Relaxed point defects in CuBSe2 (I-42d)

Each is one defect in a periodic cell, named by the atoms that it adds and removes. Nearby atoms may have rearranged, and its site needn't be the most stable one. Unless it was free, the lattice is the bulk crystal's, which may come from another functional.

Cu in place of one Se atom (B12Cu13Se23, charge -1), loosely relaxed in r2SCAN+rVV10:
48
Lattice="-7.9021 2.634 -4.8184 -2.634 7.9021 4.8184 2.634 7.9021 -4.8184" pbc="T T T"
Cu -5.257 7.963 -7.36
B -2.755 10.434 -7.108
Se -6.62 6.461 -6.17
Se -6.527 11.558 -6.068
Se -3.956 9.304 -5.926
B -5.439 5.325 -4.982
Cu -7.867 13.106 -4.851
B -5.273 10.459 -4.829
Cu -2.579 7.808 -4.735
Cu -7.656 2.977 -4.561
Se -4.267 6.55 -3.652
Se 1.089 6.655 -3.71
Se -4.183 11.82 -3.653
Se -6.326 14.467 -3.665
Cu -5.72 3.946 -3.612
Se -6.378 9.201 -3.606
Se -1.052 9.203 -3.588
Cu -7.678 4.943 -2.651
B -5.251 13.153 -2.471
Cu -2.728 5.223 -2.427
B -5.283 7.86 -2.445
B 0.005 7.86 -2.423
Cu -7.92 10.542 -2.396
Cu -2.638 10.514 -2.411
Se -6.614 6.753 -1.297
Se -6.624 12.17 -1.268
Se -1.251 1.555 -1.174
Se -3.941 3.592 -1.176
Se -1.346 6.795 -1.239
Se -3.994 8.967 -1.2
Se -1.296 12.076 -1.213
Se -3.924 14.241 -1.245
Se -9.225 9.032 -1.118
Cu -5.245 5.236 -0.06
B -2.58 2.621 0.035
Cu -0.036 5.253 -0.004
B -7.879 7.88 -0.033
B -2.65 7.896 -0.035
Cu -5.377 10.559 -0.017
B -2.619 13.174 -0.037
Se -3.69 6.551 1.181
Se -6.843 9.174 1.236
Se -1.579 9.214 1.181
Se -3.747 11.859 1.153
Se -1.493 3.899 1.265
B -2.599 5.279 2.43
Cu -5.203 7.909 2.414
B -2.662 10.575 2.366

Cu in place of one Se atom (B12Cu13Se23, charge -3), loosely relaxed in r2SCAN+rVV10:
48
Lattice="-7.9021 2.634 -4.8184 -2.634 7.9021 4.8184 2.634 7.9021 -4.8184" pbc="T T T"
Cu -5.073 10.414 -9.251
Cu -4.977 8.342 -7.652
B -3.738 10.169 -7.703
Cu -4.616 12.076 -7.142
Se -6.502 6.529 -6.215
Se -6.585 11.54 -5.991
Se -3.979 9.355 -5.814
B -5.267 5.399 -5
Cu -7.867 7.831 -4.783
B -5.304 10.452 -4.751
Cu -2.508 7.867 -4.738
Cu -5.707 3.848 -3.913
Se -4.145 11.851 -3.692
Se -6.303 14.493 -3.744
Se -4.154 6.622 -3.628
Se 0.874 6.596 -3.646
Se -6.378 9.218 -3.515
Se -1.042 9.257 -3.536
B -5.191 13.216 -2.552
B -5.246 7.866 -2.416
B -0.099 7.865 -2.364
Cu -7.905 10.648 -2.367
Cu -2.656 10.558 -2.384
Cu -2.749 5.239 -2.286
Se -6.573 6.731 -1.328
Se -9.219 9.009 -1.262
Se -6.523 12.262 -1.317
Se -3.918 14.304 -1.299
Se -3.985 9.003 -1.164
Se -1.334 12.13 -1.192
Se -3.801 3.509 -1.137
Se -1.36 6.797 -1.127
Se -1.134 1.53 -1.045
Cu -5.14 5.178 -0.2
B -7.844 7.886 -0.137
B -2.677 7.916 0.024
Cu -0.015 10.525 -0.032
Cu -5.422 10.563 -0.001
B -2.746 13.158 -0.022
B -2.464 2.701 0.096
Se -3.751 6.605 1.209
Se -7.059 9.3 1.178
Se -1.597 9.262 1.214
Se -3.806 11.84 1.211
Se -1.433 3.911 1.394
B -2.6 5.292 2.353
Cu -5.267 8.131 2.411
B -2.626 10.606 2.462

Cu in place of one Se atom (B12Cu13Se23, charge -2, atomic moments summing to 0.7 μB), loosely relaxed in r2SCAN+rVV10:
48
Lattice="-7.9021 2.634 -4.8184 -2.634 7.9021 4.8184 2.634 7.9021 -4.8184" pbc="T T T"
Cu -5.071 10.43 -9.251
B -3.719 10.089 -7.726
Cu -5.12 8.16 -7.482
Cu -4.696 12.086 -7.3
Se -6.507 6.518 -6.154
Se -6.579 11.57 -6.008
Se -3.975 9.376 -5.851
B -5.239 5.405 -4.951
Cu -7.877 7.87 -4.764
Cu -2.511 7.889 -4.755
B -5.318 10.478 -4.768
Cu -5.688 3.773 -3.977
Se 0.913 6.609 -3.65
Se -4.141 11.86 -3.698
Se -6.308 14.473 -3.734
Se -4.138 6.636 -3.62
Se -1.034 9.264 -3.558
Se -6.369 9.235 -3.52
B -5.19 13.203 -2.542
B -5.241 7.88 -2.412
B -0.078 7.888 -2.368
Cu -2.656 10.542 -2.396
Cu -2.703 5.256 -2.296
Cu -7.899 10.643 -2.341
Se -6.573 6.723 -1.348
Se -6.516 12.251 -1.293
Se -3.915 14.298 -1.286
Se -3.821 3.548 -1.173
Se -9.219 9.003 -1.231
Se -1.329 12.125 -1.206
Se -1.152 1.568 -1.057
Se -1.345 6.818 -1.133
Se -3.993 9.019 -1.149
Cu -5.132 5.212 -0.179
B -7.854 7.851 -0.141
B -2.667 7.932 0.021
Cu -0.02 10.529 -0.03
Cu -5.431 10.56 0.034
B -2.716 13.158 -0.035
B -2.492 2.741 0.075
Se -3.75 6.626 1.213
Se -7.061 9.242 1.184
Se -1.575 9.263 1.222
Se -3.777 11.85 1.209
Se -1.442 3.924 1.38
B -2.62 5.303 2.361
Cu -5.259 8.113 2.441
B -2.611 10.609 2.448

B in place of one Se atom (B13Cu12Se23, charge +1), relaxed in r2SCAN+rVV10:
48
Lattice="-7.9021 2.634 -4.8184 -2.634 7.9021 4.8184 2.634 7.9021 -4.8184" pbc="T T T"
Cu -5.286 7.893 -7.219
Se -3.949 9.481 -6.054
Se -6.541 11.638 -6.081
Se -6.566 6.32 -6.007
Cu -2.648 7.902 -4.865
B -5.282 10.535 -4.848
B -0.018 10.559 -4.799
B -5.292 15.796 -4.838
B -5.399 5.132 -4.71
Cu -7.676 2.962 -4.445
B -6.011 3.951 -3.635
Se -4.218 6.549 -3.632
Se 1.088 6.615 -3.639
Se -6.348 9.212 -3.632
Se -1.087 9.215 -3.623
Se -4.203 11.855 -3.635
Se -6.353 14.478 -3.63
Cu -7.656 4.944 -2.756
B -5.396 2.757 -2.528
Cu -2.632 5.297 -2.423
B -5.262 7.876 -2.445
B -0.006 7.902 -2.42
Cu -7.912 10.514 -2.407
Cu -2.65 10.535 -2.436
B -5.301 13.159 -2.412
B -0.024 13.225 -2.368
Cu -2.647 15.832 -2.388
Se -3.937 3.716 -1.254
Se -6.624 6.754 -1.33
Se -1.284 1.556 -1.162
Se -1.303 6.82 -1.213
Se -3.944 8.961 -1.217
Se -6.591 12.047 -1.196
Se -1.319 12.093 -1.216
Se -3.958 14.237 -1.21
Se -9.255 9.064 -1.099
Cu -0.011 5.248 0.009
Cu -5.271 5.262 -0.044
B -2.63 7.901 -0.017
Cu -5.227 10.519 -0.012
Cu 0.011 10.523 -0.021
B -2.629 13.17 -0.005
Se -1.56 3.951 1.238
Se -3.719 6.592 1.189
Se -6.843 9.238 1.168
Se -1.553 9.208 1.196
Se -3.697 11.858 1.214
B -2.618 10.547 2.423

B in place of one Se atom (B13Cu12Se23, charge -1), loosely relaxed in r2SCAN+rVV10:
48
Lattice="-7.9021 2.634 -4.8184 -2.634 7.9021 4.8184 2.634 7.9021 -4.8184" pbc="T T T"
Cu -5.286 7.919 -7.207
Se -3.929 9.507 -6.065
Se -6.539 6.291 -6.004
Se -6.579 11.637 -6.041
B -5.274 10.523 -4.869
Cu -7.888 7.83 -4.807
Cu -2.675 7.922 -4.836
B -5.323 5.084 -4.697
Cu -7.684 3.023 -4.442
B -6.019 3.936 -3.637
Se -4.211 6.558 -3.625
Se 1.088 6.634 -3.639
Se -6.344 9.209 -3.627
Se -1.089 9.212 -3.622
Se -4.203 11.856 -3.638
Se -6.35 14.492 -3.621
Cu -7.686 4.882 -2.829
B -5.333 2.789 -2.571
Cu -2.633 5.29 -2.401
B -5.274 7.854 -2.446
B -0.002 7.904 -2.411
Cu -7.908 10.536 -2.408
Cu -2.647 10.535 -2.425
B -5.287 13.152 -2.428
B -0.012 13.21 -2.381
Cu -2.652 15.823 -2.404
Se -6.662 6.739 -1.355
Se -1.32 1.557 -1.189
Se -3.943 3.725 -1.22
Se -1.292 6.805 -1.191
Se -3.95 8.942 -1.216
Se -6.558 12.065 -1.191
Se -1.334 12.108 -1.205
Se -3.965 14.252 -1.206
Se -9.266 9.069 -1.106
B -2.65 2.664 -0.011
Cu -5.296 5.293 -0.038
B -7.922 7.894 -0.044
B -2.629 7.888 -0.018
Cu -5.214 10.51 -0.001
Cu -0.005 10.541 -0.002
B -2.638 13.196 0
Se -3.72 6.587 1.192
Se -6.843 9.219 1.153
Se -1.574 9.219 1.204
Se -3.697 11.866 1.217
Se -1.56 3.935 1.26
B -2.629 10.55 2.434

B in place of one Se atom (B13Cu12Se23, charge -3), loosely relaxed in r2SCAN+rVV10:
48
Lattice="-7.9021 2.634 -4.8184 -2.634 7.9021 4.8184 2.634 7.9021 -4.8184" pbc="T T T"
B -3.341 10.419 -7.804
Cu -5.268 7.742 -7.218
Se -3.997 9.399 -6.109
Se -6.496 11.642 -6.112
Se -6.666 6.347 -5.942
Cu -2.654 7.839 -4.861
B -5.244 10.497 -4.91
Cu -7.838 13.146 -4.838
Cu -7.578 2.707 -4.459
B -5.981 5.37 -4.243
Se -4.063 11.835 -3.789
Se -6.256 14.441 -3.657
B -6.177 3.95 -3.605
Se 1.097 6.539 -3.618
Se -4.339 6.575 -3.596
Se -1.021 9.181 -3.642
Se -6.336 9.266 -3.618
Cu -7.533 5.196 -2.716
Cu -2.598 10.511 -2.476
B -5.155 13.033 -2.517
B 0.034 7.887 -2.428
B -5.234 7.957 -2.397
Cu -2.743 5.302 -2.333
Cu -7.847 10.618 -2.346
Se -6.48 12.208 -1.29
Se -3.89 14.217 -1.258
Se -3.79 3.545 -1.188
Se -6.524 6.847 -1.205
Se -1.328 6.861 -1.21
Se -9.212 8.996 -1.2
Se -3.941 9.055 -1.174
Se -1.299 12.076 -1.214
Se -1.197 1.484 -1.103
Cu -5.046 5.234 -0.154
B -7.86 7.887 -0.051
B -2.503 2.686 0.035
Cu -0.053 5.328 0.022
B -2.625 7.963 0
Cu -5.381 10.562 -0.032
B -2.639 13.139 -0.005
Se -3.697 6.633 1.212
Se -6.989 9.27 1.169
Se -1.538 9.261 1.222
Se -3.757 11.846 1.222
Se -1.483 3.952 1.331
B -2.61 5.293 2.408
Cu -5.311 8.034 2.435
B -2.657 10.552 2.466

B in place of one Se atom (B13Cu12Se23, charge -2, atomic moments summing to 0.7 μB), loosely relaxed in r2SCAN+rVV10:
48
Lattice="-7.9021 2.634 -4.8184 -2.634 7.9021 4.8184 2.634 7.9021 -4.8184" pbc="T T T"
Cu -4.973 10.643 -9.247
B -3.268 10.398 -7.816
Cu -5.262 7.778 -7.219
Se -3.97 9.43 -6.115
Se -6.507 11.64 -6.112
Se -6.631 6.342 -5.944
Cu -2.647 7.865 -4.871
B -5.24 10.515 -4.915
Cu -7.852 13.137 -4.836
B -5.873 5.375 -4.276
Se -4.079 11.85 -3.772
Se -6.279 14.435 -3.654
B -6.152 3.945 -3.621
Se -4.292 6.578 -3.583
Se 1.083 6.55 -3.61
Se -1.042 9.195 -3.633
Se -6.329 9.254 -3.638
Cu -7.581 5.149 -2.803
Cu -2.62 10.523 -2.457
B -5.182 13.039 -2.501
B 0.019 7.896 -2.423
B -5.236 7.951 -2.408
Cu -7.832 10.597 -2.369
Cu -2.698 5.289 -2.318
Se -6.551 6.799 -1.27
Se -6.486 12.172 -1.266
Se -3.825 3.587 -1.186
Se -1.319 6.859 -1.198
Se -9.21 9.012 -1.185
Se -3.949 9.037 -1.174
Se -1.304 12.078 -1.203
Se -3.914 14.212 -1.242
Se -1.228 1.503 -1.105
Cu -5.073 5.27 -0.127
B -7.877 7.854 -0.074
B -2.542 2.701 0.034
Cu -0.053 5.304 0.029
B -2.627 7.956 0.005
Cu -5.327 10.566 -0.016
B -2.64 13.145 -0.005
Se -6.956 9.233 1.132
Se -3.705 6.646 1.224
Se -1.537 9.248 1.229
Se -3.732 11.849 1.242
Se -1.516 3.964 1.323
B -2.634 5.311 2.432
Cu -5.315 8.007 2.454
B -2.645 10.542 2.471

B in place of one Cu atom (B13Cu11Se24, charge +2), loosely relaxed in r2SCAN+rVV10:
48
Lattice="-7.9021 2.634 -4.8184 -2.634 7.9021 4.8184 2.634 7.9021 -4.8184" pbc="T T T"
Cu -5.275 7.923 -7.224
B -2.685 10.44 -7.187
Se -6.597 6.349 -6.053
Se -6.556 11.633 -5.995
Se -3.955 9.398 -5.942
B -5.322 5.257 -4.905
B -5.285 10.525 -4.801
Cu -7.86 13.21 -4.822
Cu -2.671 13.164 -4.845
Cu -2.651 7.81 -4.729
B -0.03 10.51 -4.747
B -5.287 15.855 -4.745
Se -6.503 3.834 -3.669
Se 1.232 6.693 -3.693
Se -4.295 6.499 -3.571
Se -6.376 9.206 -3.614
Se -1.079 9.205 -3.588
Se -4.209 11.86 -3.619
Se -6.351 14.514 -3.588
Cu -7.912 5.284 -2.404
Cu -2.631 5.26 -2.427
B -5.314 7.905 -2.41
B 0.059 7.969 -2.409
Cu -7.904 10.546 -2.417
Cu -2.656 10.536 -2.427
B -5.267 13.171 -2.416
Se -1.282 6.823 -1.271
Se -1.215 1.418 -1.15
Se -3.932 3.669 -1.221
Se -6.669 6.884 -1.2
Se -3.966 8.988 -1.219
Se -6.591 12.087 -1.204
Se -1.295 12.077 -1.246
Se -3.94 14.249 -1.192
Se -9.332 9.145 -1.14
B -2.621 7.914 -0.075
B -2.577 13.161 -0.098
B -0.006 0.007 -0.008
Cu -0.015 5.268 -0.025
Cu -5.229 10.582 0.031
Se -3.726 6.603 1.13
Se -1.518 9.209 1.138
Se -1.564 3.981 1.218
Se -6.819 9.248 1.229
Se -3.629 11.881 1.226
B -2.717 5.317 2.367
Cu -5.262 7.892 2.403
B -2.542 10.49 2.358

B in place of one Cu atom (B13Cu11Se24, charge +1, atomic moments summing to 0.6 μB), loosely relaxed in r2SCAN+rVV10:
48
Lattice="-7.9021 2.634 -4.8184 -2.634 7.9021 4.8184 2.634 7.9021 -4.8184" pbc="T T T"
Cu -5.267 7.921 -7.252
B -2.7 10.459 -7.229
Se -6.595 6.361 -6.065
Se -3.956 9.411 -5.961
Se -6.563 11.639 -6
B -5.335 5.244 -4.913
Cu -2.637 7.827 -4.755
B -5.285 10.529 -4.807
B -0.096 10.614 -4.809
Cu -7.881 13.183 -4.787
Cu -2.669 13.172 -4.823
B -5.212 15.767 -4.775
Se -6.51 3.821 -3.703
Se 1.231 6.713 -3.711
Se -4.284 6.507 -3.609
Se -6.372 9.203 -3.607
Se -1.09 9.242 -3.615
Se -4.202 11.846 -3.602
Se -6.321 14.484 -3.586
Cu -7.943 5.279 -2.458
Cu -2.625 5.284 -2.44
B -5.296 7.883 -2.417
B 0.058 7.985 -2.443
Cu -7.925 10.497 -2.385
Cu -2.652 10.534 -2.4
B -5.266 13.152 -2.403
Se -4.011 3.752 -1.254
Se -1.278 6.836 -1.271
Se -6.615 6.804 -1.227
Se -3.964 8.969 -1.205
Se -6.599 12.068 -1.202
Se -1.288 12.078 -1.224
Se -3.927 14.241 -1.196
Se -1.273 1.538 -1.081
Se -9.257 9.036 -1.072
B -2.566 13.174 -0.076
Cu -0.012 5.274 -0.023
B -2.622 7.904 -0.042
Cu -5.24 10.559 0.041
Se -1.6 4.015 1.2
Se -3.719 6.604 1.179
Se -6.799 9.21 1.245
Se -1.543 9.201 1.193
Se -3.643 11.887 1.221
B -2.671 5.324 2.411
B -2.602 10.503 2.396
Cu -5.213 7.93 2.468
B -2.622 7.889 4.696
